Relaxed surfaces of ScZn12 (I4/mmm)

Miller indices refer to the conventional cell with roughly a = 8.8 Å, c = 5.1 Å. A slab's termination, or an adsorbate's site, needn't be the most stable one. Unless it was free, the lattice is the bulk crystal's, which may come from another functional.

A (101) slab (3 Sc and 36 Zn atoms), relaxed in r2SCAN with the first 15 atoms held:
39
Lattice="6.63 0 0 0.9789 6.5573 0 0 0 27.7827" pbc="T T F"
Zn 5.419 4.67 11.551
Zn 1.989 1.714 11.841
Zn 4.441 0.561 12.491
Zn 6.141 2.435 12.491
Zn 1.21 4.309 12.491
Zn 3.315 5.714 12.491
Zn 3.662 3.156 13.142
Zn 0.232 0.2 13.432
Zn 2.684 0.62 14.687
Zn 5.162 1.591 14.687
Zn 1.01 2.563 14.687
Zn 2.336 4.87 14.687
Sc 5.651 4.87 14.687
Zn 3.462 2.983 15.942
Zn 0.031 0.027 16.232
Zn 3.788 3.265 7.875
Zn 4.365 0.734 8.112
Zn 6.199 2.316 8.111
Zn 1.371 4.209 8.112
Zn 3.206 5.789 8.111
Zn 1.977 1.704 8.744
Zn 5.624 4.846 8.678
Sc 7.6 6.549 10.235
Zn 3.251 0.001 10.288
Zn 0.481 3.215 10.288
Zn 4.567 2.248 10.404
Zn 2.898 4.185 10.404
Zn 4.225 0.737 16.914
Zn 5.909 2.666 16.904
Zn 1.353 4.07 16.914
Zn 3.51 5.45 16.904
Zn 1.764 1.52 17.249
Zn 5.876 5.064 17.954
Sc 3.64 3.137 18.853
Zn 5.74 0.986 19.056
Zn 1.823 5.532 19.056
Zn 7.037 3.325 19.29
Zn 4.328 6.469 19.29
Zn 1.479 1.275 19.903

A (101) slab (6 Sc and 72 Zn atoms), relaxed in r2SCAN with the first 30 atoms held:
78
Lattice="6.63 0 0 -1.9578 13.1146 0 0 0 28.0729" pbc="T T F"
Zn 4.441 1.887 11.841
Zn 3.462 8.444 11.841
Zn 1.01 4.844 12.131
Zn 0.031 11.401 12.131
Zn 2.336 0.844 12.782
Zn 0.232 2.248 12.782
Zn 5.162 4.122 12.782
Zn 3.462 5.996 12.782
Zn 1.357 7.401 12.782
Zn -0.747 8.806 12.782
Zn 4.183 10.68 12.782
Zn 2.483 12.554 12.782
Zn 2.684 3.401 13.432
Zn 1.705 9.958 13.432
Zn -0.747 6.358 13.722
Zn -1.726 12.915 13.722
Zn 1.357 1.687 14.977
Sc 4.672 1.687 14.977
Zn 0.031 3.995 14.977
Zn 4.183 4.966 14.977
Zn 1.705 5.937 14.977
Zn 0.378 8.245 14.977
Sc 3.693 8.245 14.977
Zn -0.948 10.552 14.977
Zn 3.204 11.523 14.977
Zn 0.726 12.494 14.977
Zn 2.483 3.574 16.232
Zn 1.504 10.131 16.232
Zn -0.948 6.531 16.522
Zn -1.927 13.088 16.522
Zn 5.609 6.589 7.872
Zn 2.708 3.256 8.198
Zn 1.9 9.909 8.173
Zn 5.133 4.128 8.284
Zn 3.27 5.758 8.312
Zn 1.33 7.414 8.3
Zn -0.535 9.036 8.285
Zn 2.181 0.74 8.421
Zn 0.348 2.325 8.421
Zn 4.264 10.853 8.42
Zn 2.416 12.413 8.403
Zn 0.878 4.923 8.802
Zn 3.723 8.243 8.864
Zn 4.595 1.729 9.036
Zn 0.042 11.407 9.101
Zn 2.25 6.55 10.539
Zn 3.262 0.003 10.588
Sc 6.607 0.021 10.556
Zn -0.494 3.413 10.557
Zn 5.147 9.843 10.561
Zn 1.905 2.37 10.724
Zn 3.604 4.318 10.667
Sc 5.63 6.572 10.725
Zn 0.939 8.907 10.655
Zn 2.606 10.871 10.718
Zn 2.556 1.135 17.177
Zn 0.345 2.491 17.154
Zn 4.902 3.866 17.234
Zn 3.245 5.824 17.196
Zn 1.544 7.669 17.205
Zn -0.574 9.109 17.217
Zn 3.946 10.45 17.162
Zn 2.204 12.364 17.165
Zn 0.783 5.035 17.543
Zn -0.317 11.685 18.056
Zn 3.968 8.053 18.255
Zn 4.903 1.439 18.351
Sc 2.644 3.414 19.147
Sc 1.767 9.924 19.127
Zn 0.866 0.947 19.233
Zn 4.773 5.59 19.328
Zn 3.757 12.105 19.306
Zn -0.154 7.662 19.42
Zn 1.273 13.053 19.546
Zn -0.471 3.217 19.557
Zn 2.372 6.675 19.563
Zn 5.118 9.935 19.56
Zn 0.505 5.315 20.195

A (100) slab (3 Sc and 36 Zn atoms), relaxed in r2SCAN with the first 13 atoms held:
39
Lattice="5.0951 0 0 0 8.6564 0 0 0 26.6026" pbc="T T F"
Zn 2.548 1.282 11.778
Zn 0 2.474 11.778
Sc 2.548 4.328 11.778
Zn 0 6.182 11.778
Zn 2.548 7.374 11.778
Zn 0 0 13.06
Zn 0 4.328 13.632
Zn 1.274 2.164 13.942
Zn 3.821 2.164 13.942
Zn 1.274 6.492 13.942
Zn 3.821 6.492 13.942
Zn 2.548 0 14.252
Zn 2.548 4.328 14.824
Zn 2.548 1.676 7.267
Zn 2.548 6.98 7.267
Zn 0 2.99 7.351
Zn 0 5.667 7.351
Sc 0 0 7.651
Zn 2.548 4.328 8.389
Zn 2.548 0 9.38
Zn 1.29 2.195 9.561
Zn 3.805 2.195 9.561
Zn 1.29 6.462 9.561
Zn 3.805 6.462 9.561
Zn 0 4.328 9.962
Zn 0 0 10.532
Sc 0 0 15.974
Zn 2.548 1.803 16.144
Zn 0 3.025 16.102
Zn 0 5.631 16.102
Zn 2.548 6.854 16.144
Zn 2.548 0 18.093
Zn 1.259 2.158 18.363
Zn 3.836 2.158 18.363
Zn 1.259 6.498 18.363
Zn 3.836 6.498 18.363
Zn 0 4.328 18.454
Zn 2.548 4.328 18.657
Zn 0 0 18.884

A (112) slab (5 Sc and 60 Zn atoms), relaxed in r2SCAN with the first 24 atoms held:
65
Lattice="6.63 0 0 0 12.242 0 0 0 26.66" pbc="T T F"
Zn 2.684 2.154 11.326
Zn 2.684 10.088 11.326
Zn 3.462 4.81 11.65
Zn 3.462 7.432 11.65
Zn 1.357 0 12.154
Sc 4.672 0 12.154
Zn 1.357 6.121 12.154
Zn 5.883 4.81 12.658
Zn 5.883 7.432 12.658
Zn 0.031 2.154 12.982
Zn 0.031 10.088 12.982
Zn 4.183 3.06 13.33
Zn 4.183 9.181 13.33
Zn 1.705 3.967 13.678
Zn 1.705 8.275 13.678
Zn 2.483 1.311 14.002
Zn 2.483 10.931 14.002
Zn 0.378 0 14.506
Zn 0.378 6.121 14.506
Sc 3.693 6.121 14.506
Zn 4.904 1.311 15.01
Zn 4.904 10.931 15.01
Zn 5.682 3.967 15.334
Zn 5.682 8.275 15.334
Zn 2.809 0 7.367
Sc 0.008 0 7.767
Zn 1.803 2.211 8.242
Zn 1.803 10.031 8.242
Zn 1.174 4.763 8.279
Zn 1.174 7.479 8.279
Zn 6.023 3.121 8.469
Zn 6.023 9.121 8.469
Zn 4.381 1.307 9.035
Zn 3.596 3.871 8.984
Zn 3.596 8.371 8.984
Zn 4.381 10.935 9.035
Zn 2.72 6.121 9.615
Zn 2.355 0 9.895
Sc 5.689 6.121 9.872
Zn 0.198 1.327 10.305
Zn 0.198 10.915 10.305
Zn 0.942 3.927 10.811
Zn 0.942 8.315 10.811
Zn 5.113 3.008 10.943
Zn 5.113 9.234 10.943
Zn 3.222 3.085 15.699
Zn 3.222 9.157 15.699
Zn 0.781 2.154 15.9
Zn 0.781 10.088 15.9
Zn 1.59 4.846 16.467
Zn 1.59 7.396 16.467
Zn 6.076 0 16.797
Sc 2.662 0 16.89
Zn 6.042 6.121 16.977
Zn 4.022 4.776 17.437
Zn 4.022 7.466 17.437
Zn 4.613 2.159 17.82
Zn 4.613 10.083 17.82
Zn 6.492 3.778 18.044
Zn 6.492 8.464 18.044
Zn 2.249 2.85 18.101
Zn 2.249 9.392 18.101
Zn 0.435 1.313 18.696
Zn 0.435 10.929 18.696
Zn 4.799 0 19.037

A (111) slab (6 Sc and 72 Zn atoms), relaxed in r2SCAN with the first 29 atoms held:
78
Lattice="10.0446 0 0 -2.5845 9.7064 0 0 0 26.068" pbc="T T F"
Sc 2.438 5.846 10.786
Zn 4.835 1.287 11.366
Zn 7.46 4.703 11.366
Zn 0.306 1.419 11.625
Zn 6.168 9.046 11.625
Zn -0.073 3.916 11.765
Zn 4.949 3.916 11.765
Zn -1.366 8.77 11.765
Zn 3.657 8.77 11.765
Zn -0.452 6.414 11.905
Zn 1.145 8.493 11.905
Zn 2.438 3.13 12.164
Zn 5.063 6.545 12.164
Sc 7.46 1.986 12.744
Zn 2.438 0.843 13.324
Zn 7.273 7.134 13.324
Zn 1.145 5.186 13.583
Zn 2.743 7.265 13.583
Zn 4.949 0.056 13.723
Zn 9.971 0.056 13.723
Zn 3.657 4.91 13.723
Zn 8.679 4.91 13.723
Zn 4.57 2.554 13.863
Zn 6.168 4.633 13.863
Zn 0.041 2.685 14.122
Zn 4.876 8.976 14.122
Sc -0.147 7.833 14.702
Zn 2.25 3.274 15.282
Zn 4.876 6.689 15.282
Zn 7.665 1.829 7.741
Zn 2.249 1.898 7.716
Zn -0.166 3.001 7.662
Zn 6.205 7.045 7.716
Zn -1.393 7.128 7.7
Zn 4.517 9.095 7.662
Zn 0.213 9.218 7.7
Zn 1.188 6.807 7.765
Zn 2.096 4.494 7.952
Zn 3.656 6.525 7.952
Zn 4.858 1.19 8.27
Zn 7.56 4.706 8.27
Sc 9.998 0.036 8.83
Zn -0.198 5.189 9.37
Zn 2.394 8.562 9.37
Zn 3.719 3.214 9.527
Zn 5.311 5.286 9.527
Zn 6.221 2.939 9.711
Zn 1.239 2.991 9.849
Zn 4.888 7.74 9.849
Zn -0.062 7.768 9.809
Zn 7.15 0.616 10.014
Zn 8.705 2.639 10.014
Zn 2.573 0.742 10.216
Zn 7.405 7.029 10.216
Zn 6.213 1.341 15.512
Zn 7.763 3.357 15.512
Zn 3.634 1.022 15.67
Zn 8.689 1.042 15.732
Zn 2.344 5.919 15.663
Zn 7.407 5.932 15.67
Zn 1.166 0.826 15.811
Zn 6.961 8.367 15.811
Zn -0.154 5.106 16.151
Zn 2.486 8.542 16.151
Sc 4.87 3.977 16.595
Zn -0.104 2.844 17.425
Zn 4.685 9.075 17.425
Zn 1.059 6.906 17.621
Zn -1.435 7.22 17.585
Zn 0.114 9.236 17.585
Zn 5.022 1.134 17.845
Zn 2.439 2.025 17.849
Zn 2.046 4.47 17.758
Zn 7.657 4.562 17.845
Zn 3.668 6.579 17.758
Zn 6.13 6.829 17.849
Zn 7.469 1.98 17.904
Sc 9.939 0.081 18.268

A (001) slab (5 Sc and 60 Zn atoms), relaxed in r2SCAN:
65
Lattice="8.6564 0 0 0 8.6564 0 0 0 27.6379" pbc="T T F"
Zn 1.851 1.851 7.671
Zn 6.806 6.806 7.671
Zn 5.581 0.033 8.693
Zn 4.302 2.436 8.675
Zn 8.623 3.076 8.693
Zn 2.436 4.302 8.675
Zn 6.221 4.355 8.675
Zn 0.033 5.581 8.693
Zn 4.355 6.221 8.675
Zn 3.076 8.623 8.693
Sc 0 0 8.862
Zn 6.516 2.14 9.775
Zn 2.14 6.516 9.775
Zn 2.295 2.295 10.187
Zn 6.361 6.361 10.187
Zn 1.884 0.003 11.195
Zn 0.003 1.884 11.195
Zn 8.653 6.772 11.195
Zn 6.772 8.653 11.195
Zn 4.347 1.285 11.324
Zn 1.285 4.347 11.324
Sc 4.328 4.328 11.285
Zn 7.371 4.31 11.324
Zn 4.31 7.371 11.324
Zn 6.474 2.182 12.459
Zn 2.182 6.474 12.459
Zn 2.099 2.099 12.656
Zn 6.558 6.558 12.656
Sc 0 0 13.819
Zn 3.044 0 13.819
Zn 5.613 0 13.819
Zn 4.328 2.477 13.819
Zn 0 3.044 13.819
Zn 2.477 4.328 13.819
Zn 6.18 4.328 13.819
Zn 0 5.613 13.819
Zn 4.328 6.18 13.819
Zn 6.558 2.099 14.982
Zn 2.099 6.558 14.982
Zn 2.182 2.182 15.179
Zn 6.474 6.474 15.179
Zn 4.31 1.285 16.313
Zn 1.285 4.31 16.313
Zn 7.371 4.347 16.313
Zn 4.347 7.371 16.313
Zn 6.772 0.003 16.443
Zn 8.653 1.884 16.443
Sc 4.328 4.328 16.353
Zn 0.003 6.772 16.443
Zn 1.884 8.653 16.443
Zn 6.361 2.295 17.451
Zn 2.295 6.361 17.451
Zn 2.14 2.14 17.863
Zn 6.516 6.516 17.863
Sc 0 0 18.776
Zn 3.076 0.033 18.945
Zn 0.033 3.076 18.945
Zn 8.623 5.581 18.945
Zn 5.581 8.623 18.945
Zn 4.355 2.436 18.962
Zn 6.221 4.302 18.962
Zn 2.436 4.355 18.962
Zn 4.302 6.221 18.962
Zn 6.806 1.851 19.967
Zn 1.851 6.806 19.967

A (111) slab (12 Sc and 144 Zn atoms), relaxed in r2SCAN:
156
Lattice="10.0446 0 0 -4.8755 19.4128 0 0 0 26.648" pbc="T T F"
Sc 0.048 0.036 7.789
Zn 8.876 2.913 8.192
Zn 0.295 5.132 8.189
Zn 7.752 8.882 8.24
Zn -2.254 17.52 8.222
Zn 2.743 17.563 8.176
Zn 0.299 18.416 8.246
Zn 6.424 3.228 8.304
Zn 4.819 5.328 8.281
Zn -0.156 7.596 8.284
Zn 5.371 7.732 8.3
Zn -1.053 13.012 8.297
Zn 1.39 12.953 8.313
Zn 3.032 15.006 8.266
Zn -2.67 15.101 8.321
Zn 3.833 2.89 8.417
Zn 6.401 12.695 8.389
Zn 2.863 0.585 8.508
Zn 1.318 2.588 8.471
Zn 5.526 10.367 8.519
Zn 3.944 12.418 8.529
Zn 7.422 0.734 8.63
Zn 5.228 16.71 8.642
Zn 0.015 10.583 8.801
Zn 2.825 6.987 8.908
Sc 7.639 5.853 9.415
Sc 0.176 15.598 9.506
Zn 5.236 1.274 9.938
Zn 2.575 4.624 9.867
Zn 3.9 9.077 10.042
Zn -2.242 11.059 9.961
Zn 2.269 11.153 10.023
Zn 5.208 14.492 9.99
Zn 1.379 8.776 10.113
Zn -0.337 1.445 10.261
Zn 3.964 18.495 10.324
Zn -3.553 18.703 10.258
Zn 0.109 3.867 10.406
Zn 5.105 3.914 10.392
Zn 6.376 8.846 10.429
Zn -2.357 13.647 10.408
Zn -1.087 18.508 10.446
Zn 0.491 6.44 10.53
Zn 2.702 13.604 10.464
Zn -1.095 8.458 10.582
Zn 3.012 16.18 10.597
Zn 1.48 18.192 10.582
Zn 7.653 3.157 10.764
Zn 5.057 6.599 10.826
Zn -2.427 16.288 10.811
Zn 0.204 12.905 10.85
Sc 2.58 1.967 11.403
Sc 5.145 11.704 11.388
Zn 0.152 10.511 11.836
Zn 7.594 0.838 11.918
Zn 2.751 7.158 11.87
Zn 5.336 16.828 11.895
Zn -1.123 5.203 12.206
Zn 7.314 7.284 12.242
Zn 2.661 9.782 12.173
Zn 0.055 0.044 12.338
Zn 1.384 4.914 12.32
Zn 6.412 4.907 12.343
Zn -2.34 9.773 12.339
Zn 1.457 14.923 12.321
Zn -0.135 16.98 12.304
Zn 5.104 0.058 12.377
Zn -1.063 14.637 12.421
Zn 3.954 14.621 12.372
Zn 5.474 2.537 12.466
Zn 3.869 4.611 12.45
Zn -2.001 12.267 12.473
Zn -3.59 14.343 12.485
Zn 5.172 8.986 12.731
Zn -0.03 2.691 12.765
Zn 2.559 12.397 12.767
Zn -2.283 18.703 12.803
Sc 0.139 7.823 13.31
Sc 2.739 17.549 13.338
Zn 5.161 6.669 13.845
Zn 7.784 3.269 13.883
Zn 0.319 12.975 13.881
Zn -2.294 16.386 13.917
Zn 3.885 1.348 14.198
Zn 2.28 3.422 14.182
Zn 3.941 10.735 14.227
Zn 6.468 11.028 14.163
Zn 4.879 13.105 14.175
Zn 6.369 1.045 14.328
Zn 1.341 1.052 14.305
Zn 2.65 5.902 14.271
Zn 7.698 5.915 14.31
Zn 3.013 8.392 14.344
Zn 1.421 10.449 14.327
Zn -1.076 10.751 14.276
Zn 5.218 15.599 14.309
Zn 8.876 0.756 14.442
Zn -4.436 18.088 14.406
Zn 0.217 15.59 14.475
Zn 0.159 5.122 14.73
Zn 7.587 8.544 14.753
Zn 2.726 14.861 14.812
Zn 0.127 18.214 14.778
Sc 5.174 3.992 15.245
Sc -2.267 13.668 15.26
Zn 5.305 9.084 15.837
Zn 2.674 12.467 15.798
Zn -2.179 18.773 15.822
Zn 0.101 2.802 15.884
Zn 1.398 7.18 16.066
Zn -0.134 9.192 16.051
Zn 3.973 16.914 16.066
Zn 2.387 18.932 16.118
Zn 7.645 2.092 16.242
Zn 3.965 6.864 16.202
Zn 5.235 11.725 16.24
Zn 0.176 11.768 16.184
Zn -3.498 16.526 16.219
Zn 2.648 2.045 16.256
Zn -1.086 6.877 16.324
Zn 8.091 4.515 16.386
Zn 6.431 6.669 16.39
Zn 1.499 16.595 16.535
Zn 0.609 14.219 16.625
Zn -1.022 16.295 16.606
Zn 2.518 4.685 16.71
Zn -2.33 10.88 16.658
Zn 5.12 14.313 16.687
Zn 5.179 1.335 16.781
Sc 2.702 9.774 17.142
Sc 0.114 0.106 17.233
Zn 0.053 18.385 17.74
Zn 2.863 14.789 17.846
Zn 0.331 5.225 18.018
Zn 7.695 8.662 18.006
Zn 4.89 5.374 18.14
Zn -1.066 12.954 18.119
Zn -2.648 15.005 18.129
Zn 3.921 3.069 18.231
Zn 6.435 3.371 18.177
Zn 1.33 2.731 18.344
Zn 5.548 10.271 18.327
Zn 1.488 12.419 18.335
Zn 6.522 12.677 18.259
Zn -2.493 17.64 18.348
Zn 2.935 0.631 18.367
Zn 2.579 6.956 18.401
Zn 5.132 7.852 18.426
Zn -0.154 10.366 18.382
Zn 3.931 12.36 18.351
Zn 5.171 16.489 18.408
Zn 3.034 17.776 18.364
Zn 7.459 0.827 18.459
Zn 8.922 3.046 18.455
Zn 0.135 7.809 18.472
Sc 7.706 5.923 18.858

A (321) slab (10 Sc and 120 Zn atoms), relaxed in r2SCAN:
130
Lattice="13.26 0 0 1.7355 13.2576 0 0 0 25.7591" pbc="T T F"
Zn 13.135 0.089 7.929
Zn 12.341 4.859 7.944
Zn 1.151 6.514 7.953
Zn 3.763 2.967 8.147
Zn 1.841 10.941 8.085
Zn 10.217 3.405 8.212
Zn 1.471 4.009 8.217
Zn 10.755 0.74 8.346
Zn 3.481 5.872 8.279
Zn 13.703 9.013 8.331
Zn 8.203 11.425 8.282
Zn 12.658 2.439 8.368
Zn 9.98 5.907 8.361
Zn 7.102 9.082 8.387
Zn 4.524 0.368 8.531
Zn 6.203 2.228 8.54
Zn 3.844 12.234 8.519
Zn 10.437 12.348 8.615
Zn 7.787 4.494 8.723
Zn 5.917 6.939 8.741
Zn 12.152 7.204 8.713
Sc 3.711 8.929 8.729
Sc 10.223 9.345 8.74
Zn 1.84 1.538 8.964
Zn 12.723 11.367 9.109
Zn 8.54 1.721 9.155
Zn 5.94 11.163 9.325
Zn 5.296 4.531 9.503
Zn 8.348 7.285 9.782
Zn 1.612 7.51 10.264
Zn 11.136 2.37 10.543
Zn 1.419 10.185 10.52
Zn 4.572 2.224 10.623
Zn 2.753 4.424 10.57
Zn 8.023 10.14 10.598
Zn 9.987 0.014 10.719
Zn 13.466 3.192 10.7
Zn 10.825 6.51 10.699
Zn 4.205 6.614 10.652
Zn 4.963 13.254 10.695
Zn 9.4 4.389 10.757
Zn 5.677 8.942 10.848
Zn 12.289 8.961 10.758
Sc 8.377 13.237 10.772
Sc 13.214 0.017 10.869
Zn 6.91 3.128 10.908
Zn 3.865 11.019 10.884
Zn 10.591 11.06 11.002
Zn 13.223 5.786 11.107
Zn 6.737 5.861 11.277
Zn 2.285 2.085 11.725
Zn 9.817 8.71 11.698
Zn 3.239 8.75 11.818
Zn 8.972 2.055 11.879
Zn 6.345 11.524 12.176
Zn 13 11.48 12.164
Zn 9.102 6.412 12.547
Zn 2.555 6.423 12.576
Zn 13.972 8.643 12.725
Zn 4.328 1.012 12.823
Zn 11.059 1.003 12.799
Zn 1.326 4.201 12.755
Zn 7.352 8.633 12.762
Zn 2.213 10.84 12.846
Sc 4.672 4.173 12.88
Sc 11.302 4.173 12.88
Zn 5.016 7.333 12.936
Zn 8.866 10.763 12.913
Zn 8.018 4.144 13.004
Zn 11.545 7.342 12.96
Zn 3.728 12.97 12.997
Zn 10.368 12.96 13.034
Zn 6.79 1.922 13.183
Zn 13.503 1.934 13.212
Zn 4.735 10.079 13.583
Zn 11.34 10.122 13.595
Zn 13.632 6.29 13.88
Zn 7.84 12.853 13.941
Zn 7.059 6.26 14.034
Zn 14.522 12.893 14.061
Zn 2.607 2.485 14.482
Zn 9.381 2.559 14.652
Zn 13.748 10.542 14.757
Zn 2.434 5.217 14.851
Sc 9.39 8.328 14.891
Zn 7.215 10.584 14.876
Zn 5.403 12.661 14.911
Zn 13.204 3.957 15.002
Zn 12.617 8.331 15.04
Sc 2.703 8.366 14.987
Zn 12.05 12.642 15.001
Zn 5.139 1.732 15.107
Zn 11.779 1.835 15.06
Zn 9.139 5.154 15.059
Zn 4.772 6.121 15.136
Zn 6.116 8.349 15.064
Zn 6.592 3.921 15.189
Zn 11.469 5.975 15.216
Zn 9.661 11.418 15.239
Zn 3.057 11.463 15.161
Zn 7.732 0.835 15.495
Zn 0.997 1.06 15.977
Zn 4.048 3.814 16.256
Zn 5.14 10.439 16.434
Zn 14.065 6.624 16.604
Zn 11.617 10.236 16.65
Zn 7.504 6.807 16.795
Zn 10.452 1.141 17.046
Zn 3.428 1.406 17.018
Zn 1.558 3.851 17.036
Sc 14.117 12.257 17.019
Sc 7.369 12.674 17.03
Zn 13.903 9.255 17.144
Zn 3.141 6.117 17.219
Zn 4.821 7.977 17.228
Zn 7.236 9.368 17.241
Zn 12.624 2.438 17.398
Zn 9.946 5.906 17.391
Zn 11.85 7.605 17.413
Zn 3.978 12.521 17.372
Zn 10.637 12.589 17.428
Zn 5.863 2.474 17.48
Zn 7.873 4.336 17.542
Zn 12.388 4.94 17.548
Zn 2.876 10.177 17.477
Zn 5.581 5.379 17.612
Zn 9.239 10.662 17.674
Zn 8.194 1.831 17.806
Zn 10.263 3.486 17.815
Zn 9.469 8.256 17.83
